Relaxed point defects in TeZnSeMg (R3m)

Each is one defect in a periodic cell, named by the atoms that it adds and removes. Nearby atoms may have rearranged, and its site needn't be the most stable one. Unless it was free, the lattice is the bulk crystal's, which may come from another functional.

One interstitial H atom (HMg28Se28Te28Zn28, charge +1), relaxed in r2SCAN:
113
Lattice="-2.1366 -11.1023 0 -10.6832 -3.7008 0 -2.1366 -1.2336 -27.8109" pbc="T T T"
Te -12.824 -12.331 -27.795
Te -8.553 -12.333 -27.794
Te -4.277 -12.335 -27.795
Te -10.684 -8.628 -27.794
Te -6.412 -8.629 -27.792
Te -8.549 -4.925 -27.792
Te -4.277 -4.927 -27.788
Zn -10.687 -13.564 -26.881
Zn -12.815 -9.867 -26.889
Zn -8.542 -9.872 -26.891
Zn -4.269 -9.873 -26.893
Zn -10.676 -6.163 -26.888
Zn -6.41 -6.165 -26.885
Zn -4.274 -2.462 -26.881
Te -10.683 -13.563 -24.233
Te -12.826 -9.865 -24.238
Te -8.55 -9.868 -24.238
Te -4.274 -9.866 -24.243
Te -10.684 -6.162 -24.235
Te -6.412 -6.164 -24.234
Te -4.272 -2.461 -24.231
Zn -12.816 -14.798 -23.355
Zn -10.686 -11.097 -23.353
Zn -8.542 -7.406 -23.352
Zn -4.273 -7.406 -23.351
Zn -6.402 -11.097 -23.348
Zn -12.812 -7.404 -23.349
Zn -6.402 -3.7 -23.346
Te -12.802 -14.794 -20.695
Te -10.69 -11.088 -20.693
Te -6.405 -11.103 -20.681
Te -8.541 -7.398 -20.692
Te -4.272 -7.417 -20.692
Te -6.401 -3.697 -20.679
Te -2.136 -3.696 -20.679
Zn -12.806 -12.337 -19.79
Zn -8.555 -12.326 -19.814
Zn -10.668 -8.626 -19.8
Zn -6.41 -8.637 -19.8
Zn -4.262 -4.96 -19.813
Zn -8.533 -4.941 -19.802
Zn -2.104 -1.224 -19.816
Te -12.82 -12.332 -17.127
Te -8.613 -12.305 -17.126
Te -10.672 -8.643 -17.136
Te -6.408 -8.627 -17.135
Te -4.274 -5.003 -17.127
Te -8.557 -4.942 -17.137
Te -2.077 -1.197 -17.131
Zn -4.27 -2.468 -16.885
Zn -10.714 -13.611 -16.192
Zn -12.768 -9.881 -16.195
Zn -8.521 -9.835 -16.195
Zn -4.278 -9.825 -16.194
Zn -10.651 -6.211 -16.197
Zn -6.449 -6.179 -16.194
Se -10.704 -13.573 -13.733
Se -12.811 -9.895 -13.736
Se -8.572 -9.856 -13.735
Se -4.261 -9.852 -13.735
Se -10.661 -6.156 -13.737
Se -6.409 -6.193 -13.734
Se -4.27 -2.466 -13.469
Mg -12.829 -14.803 -12.912
Mg -10.682 -11.119 -12.912
Mg -6.416 -10.938 -12.892
Mg -8.546 -7.401 -12.914
Mg -4.267 -7.399 -12.911
Mg -6.542 -3.784 -12.883
Mg -1.989 -3.788 -12.894
H -4.223 -2.446 -11.99
Se -12.819 -14.805 -10.352
Se -10.691 -11.102 -10.352
Se -8.552 -7.403 -10.351
Se -4.28 -7.409 -10.352
Se -6.415 -11.096 -10.337
Se -6.42 -3.707 -10.331
Se -2.134 -3.707 -10.339
Mg -12.823 -12.34 -9.523
Mg -8.566 -12.33 -9.51
Mg -10.674 -8.645 -9.507
Mg -6.416 -8.625 -9.506
Mg -4.275 -4.957 -9.511
Mg -8.56 -4.946 -9.506
Mg -2.124 -1.228 -9.513
Se -8.55 -12.335 -6.957
Se -10.686 -8.636 -6.954
Se -6.415 -8.633 -6.953
Se -2.14 -8.635 -6.964
Se -8.552 -4.935 -6.952
Se -4.277 -4.935 -6.958
Se -2.14 -1.233 -6.96
Mg -10.687 -13.57 -6.146
Mg -8.548 -9.869 -6.142
Mg -4.274 -9.868 -6.148
Mg -10.687 -6.17 -6.143
Mg -6.413 -6.168 -6.143
Mg -2.138 -6.172 -6.146
Mg -4.275 -2.469 -6.147
Se -10.685 -13.566 -3.58
Se -8.548 -9.866 -3.577
Se -4.275 -9.865 -3.581
Se -10.687 -6.166 -3.578
Se -6.412 -6.164 -3.578
Se -2.139 -6.165 -3.58
Se -4.275 -2.465 -3.581
Mg -12.821 -14.801 -2.787
Mg -10.684 -11.1 -2.786
Mg -6.41 -11.101 -2.785
Mg -8.548 -7.399 -2.785
Mg -4.274 -7.4 -2.784
Mg -6.41 -3.698 -2.784
Mg -2.139 -3.699 -2.779

One interstitial H atom (HMg28Se28Te28Zn28, charge -1), relaxed in r2SCAN:
113
Lattice="-2.1366 -11.1023 0 -10.6832 -3.7008 0 -2.1366 -1.2336 -27.8109" pbc="T T T"
Te -12.819 -12.325 -27.797
Te -8.553 -12.328 -27.796
Te -4.28 -12.335 -27.796
Te -10.693 -8.634 -27.796
Te -6.41 -8.632 -27.793
Te -4.27 -4.935 -27.788
Zn -10.619 -6.137 -26.955
Zn -10.685 -13.633 -26.942
Zn -12.814 -9.872 -26.876
Zn -8.546 -9.871 -26.896
Zn -4.267 -9.869 -26.895
Zn -6.466 -6.135 -26.948
Zn -4.277 -2.465 -26.893
Te -10.691 -13.583 -24.269
Te -10.674 -6.156 -24.275
Te -6.422 -6.158 -24.275
Te -12.824 -9.87 -24.228
Te -8.553 -9.868 -24.235
Te -4.273 -9.858 -24.239
Te -4.272 -2.467 -24.234
Zn -10.682 -11.125 -23.351
Zn -12.796 -7.399 -23.355
Zn -12.82 -14.806 -23.341
Zn -6.399 -11.098 -23.347
Zn -8.542 -7.399 -23.349
Zn -4.291 -7.391 -23.345
Zn -6.411 -3.704 -23.349
Te -12.823 -14.802 -20.685
Te -10.679 -11.104 -20.69
Te -6.403 -11.102 -20.686
Te -8.543 -7.396 -20.688
Te -4.278 -7.396 -20.684
Te -6.415 -3.7 -20.69
Te -2.135 -3.7 -20.691
Zn -12.81 -12.336 -19.78
Zn -8.535 -12.339 -19.777
Zn -10.676 -8.636 -19.778
Zn -6.407 -8.639 -19.77
Zn -8.548 -4.932 -19.768
Zn -4.271 -4.929 -19.774
Zn -2.128 -1.246 -19.767
Te -12.818 -12.336 -17.128
Te -8.549 -12.341 -17.126
Te -10.684 -8.639 -17.128
Te -6.413 -8.634 -17.121
Te -8.544 -4.934 -17.119
Te -4.272 -4.929 -17.123
Te -2.143 -1.237 -17.12
Zn -10.678 -13.573 -16.191
Zn -12.816 -9.872 -16.199
Zn -8.541 -9.88 -16.199
Zn -4.268 -9.873 -16.207
Zn -10.678 -6.173 -16.208
Zn -6.397 -6.169 -16.195
Zn -4.275 -2.467 -16.187
Se -4.272 -9.871 -13.752
Se -10.674 -6.169 -13.75
Se -10.687 -13.577 -13.734
Se -8.548 -9.879 -13.744
Se -6.401 -6.169 -13.736
Se -2.142 -6.164 -13.744
Se -4.275 -2.462 -13.731
Mg -12.829 -14.81 -12.93
Mg -10.692 -11.106 -12.945
Mg -6.403 -11.094 -12.927
Mg -8.539 -7.413 -12.949
Mg -4.265 -7.414 -12.93
Mg -6.409 -3.704 -12.926
Mg -2.128 -3.695 -12.947
Se -12.85 -14.82 -10.372
Se -10.697 -11.102 -10.389
Se -6.406 -11.067 -10.37
Se -8.541 -7.414 -10.392
Se -4.244 -7.422 -10.372
Se -6.409 -3.701 -10.359
Se -2.129 -3.692 -10.39
Mg -8.542 -12.31 -9.571
Mg -10.682 -8.637 -9.553
Mg -4.251 -4.952 -9.57
Mg -8.568 -4.948 -9.57
Mg -12.797 -12.367 -9.489
Mg -6.396 -8.602 -9.491
Mg -2.169 -1.242 -9.491
Se -8.548 -12.197 -7.037
Se -10.684 -8.634 -6.992
Se -8.659 -5.005 -7.035
Se -4.158 -5.001 -7.035
Se -12.711 -12.459 -6.938
Se -6.361 -8.48 -6.939
Se -2.295 -1.269 -6.941
Mg -4.273 -9.872 -6.205
Mg -8.478 -9.757 -6.197
Mg -2.076 -6.284 -6.199
Mg -10.81 -6.164 -6.197
Mg -10.389 -13.742 -6.057
Mg -6.403 -5.845 -6.062
Mg -4.563 -2.628 -6.059
H -6.407 -3.694 -5.358
Se -8.557 -9.87 -3.606
Se -4.274 -9.867 -3.605
Se -10.67 -6.17 -3.606
Se -2.137 -6.147 -3.607
Se -10.777 -13.515 -3.517
Se -6.399 -6.268 -3.519
Se -4.183 -2.403 -3.519
Mg -6.408 -3.695 -3.323
Mg -12.856 -14.816 -2.802
Mg -10.697 -11.07 -2.802
Mg -6.405 -11.058 -2.799
Mg -8.557 -7.422 -2.8
Mg -4.236 -7.424 -2.801
Mg -2.106 -3.694 -2.793
Te -6.412 -3.694 -0.173

One interstitial H atom (HMg28Se28Te28Zn28, atomic moments summing to 0.5 μB), relaxed in r2SCAN:
113
Lattice="-2.1366 -11.1023 0 -10.6832 -3.7008 0 -2.1366 -1.2336 -27.8109" pbc="T T T"
Te -8.553 -12.336 -27.8
Te -4.277 -12.334 -27.805
Te -10.684 -8.629 -27.804
Te -6.413 -8.63 -27.802
Te -8.55 -4.924 -27.801
Te -4.278 -4.929 -27.796
Zn -10.691 -13.563 -26.87
Zn -12.815 -9.867 -26.883
Zn -8.543 -9.873 -26.888
Zn -4.269 -9.872 -26.888
Zn -10.677 -6.163 -26.883
Zn -6.412 -6.167 -26.878
Zn -4.273 -2.463 -26.874
Te -10.687 -13.564 -24.228
Te -12.824 -9.87 -24.237
Te -8.549 -9.871 -24.238
Te -4.271 -9.861 -24.242
Te -10.682 -6.165 -24.236
Te -6.416 -6.168 -24.232
Te -4.272 -2.463 -24.231
Zn -12.82 -14.805 -23.326
Zn -10.682 -11.097 -23.322
Zn -6.397 -11.095 -23.332
Zn -12.81 -7.407 -23.338
Zn -8.544 -7.413 -23.325
Zn -4.277 -7.401 -23.322
Zn -6.403 -3.703 -23.329
Te -12.817 -14.796 -20.679
Te -10.688 -11.091 -20.674
Te -6.403 -11.099 -20.682
Te -8.542 -7.397 -20.674
Te -4.272 -7.406 -20.675
Te -6.414 -3.702 -20.679
Te -2.133 -3.702 -20.683
Zn -12.809 -12.337 -19.753
Zn -8.542 -12.334 -19.792
Zn -10.673 -8.628 -19.753
Zn -6.406 -8.639 -19.762
Zn -8.547 -4.934 -19.76
Zn -4.266 -4.937 -19.782
Zn -2.123 -1.241 -19.778
Te -12.822 -12.337 -17.105
Te -8.572 -12.321 -17.146
Te -10.681 -8.636 -17.108
Te -6.412 -8.634 -17.112
Te -4.272 -4.96 -17.139
Te -8.548 -4.935 -17.112
Te -2.12 -1.225 -17.136
Zn -4.278 -2.469 -16.329
Zn -10.677 -13.574 -16.192
Zn -12.812 -9.87 -16.191
Zn -8.536 -9.873 -16.19
Zn -4.273 -9.874 -16.192
Zn -10.68 -6.174 -16.192
Zn -6.405 -6.17 -16.194
Se -4.276 -2.469 -13.82
Se -10.675 -13.57 -13.727
Se -8.541 -9.876 -13.725
Se -4.278 -9.88 -13.727
Se -10.691 -6.172 -13.726
Se -6.408 -6.163 -13.729
Se -2.143 -6.162 -13.725
Mg -12.814 -14.806 -12.947
Mg -10.685 -11.101 -12.945
Mg -6.409 -11.115 -12.917
Mg -8.545 -7.403 -12.946
Mg -4.275 -7.41 -12.947
Mg -6.403 -3.701 -12.922
Mg -2.144 -3.698 -12.918
H -4.251 -2.462 -11.645
Se -12.841 -14.804 -10.37
Se -10.673 -11.123 -10.367
Se -8.546 -7.401 -10.367
Se -4.265 -7.385 -10.369
Se -6.413 -11.056 -10.338
Se -6.447 -3.725 -10.343
Se -2.093 -3.726 -10.338
Mg -12.82 -12.338 -9.562
Mg -8.53 -12.35 -9.561
Mg -4.269 -4.919 -9.562
Mg -2.154 -1.244 -9.563
Mg -10.649 -8.668 -9.541
Mg -6.4 -8.595 -9.541
Mg -8.585 -4.946 -9.544
Se -8.544 -12.337 -6.981
Se -10.676 -8.643 -6.968
Se -6.407 -8.623 -6.968
Se -2.139 -8.634 -6.986
Se -8.559 -4.935 -6.97
Se -4.275 -4.93 -6.982
Se -2.14 -1.234 -6.983
Mg -10.683 -13.567 -6.178
Mg -8.537 -9.873 -6.17
Mg -4.271 -9.87 -6.176
Mg -10.691 -6.174 -6.17
Mg -6.411 -6.157 -6.169
Mg -2.139 -6.169 -6.177
Mg -4.272 -2.467 -6.171
Se -10.685 -13.565 -3.598
Se -8.543 -9.867 -3.592
Se -4.273 -9.866 -3.597
Se -10.689 -6.167 -3.592
Se -6.411 -6.16 -3.592
Se -2.14 -6.165 -3.598
Se -4.273 -2.463 -3.594
Mg -12.819 -14.802 -2.801
Mg -10.683 -11.099 -2.805
Mg -6.406 -11.101 -2.794
Mg -8.547 -7.399 -2.801
Mg -4.274 -7.4 -2.799
Mg -6.41 -3.694 -2.797
Mg -2.139 -3.701 -2.791
Te -10.689 -11.096 0.002
